Relaxed structures from a DFT study of a free-standing 0.67 nm thick (110) film of W (Im-3m); 3 atomic layers

They can include metastable forms, forms that only their symmetry keeps from distorting, and reference structures, such as a clean host or a free molecule. Many lattices were held, and may come from another functional.

A film (3 W atoms), relaxed in PBEsol:
3
Lattice="2.7477 0 0 -0.9159 2.5906 0 0 0 19.5" pbc="T T F"
W 0 0 7.596
W 0.916 1.295 9.75
W 0 0 11.904

A film (3 W atoms), relaxed in r2SCAN:
3
Lattice="2.7477 0 0 -0.9159 2.5906 0 0 0 19.5" pbc="T T F"
W 0 0 7.578
W 0.916 1.295 9.75
W 0 0 11.922
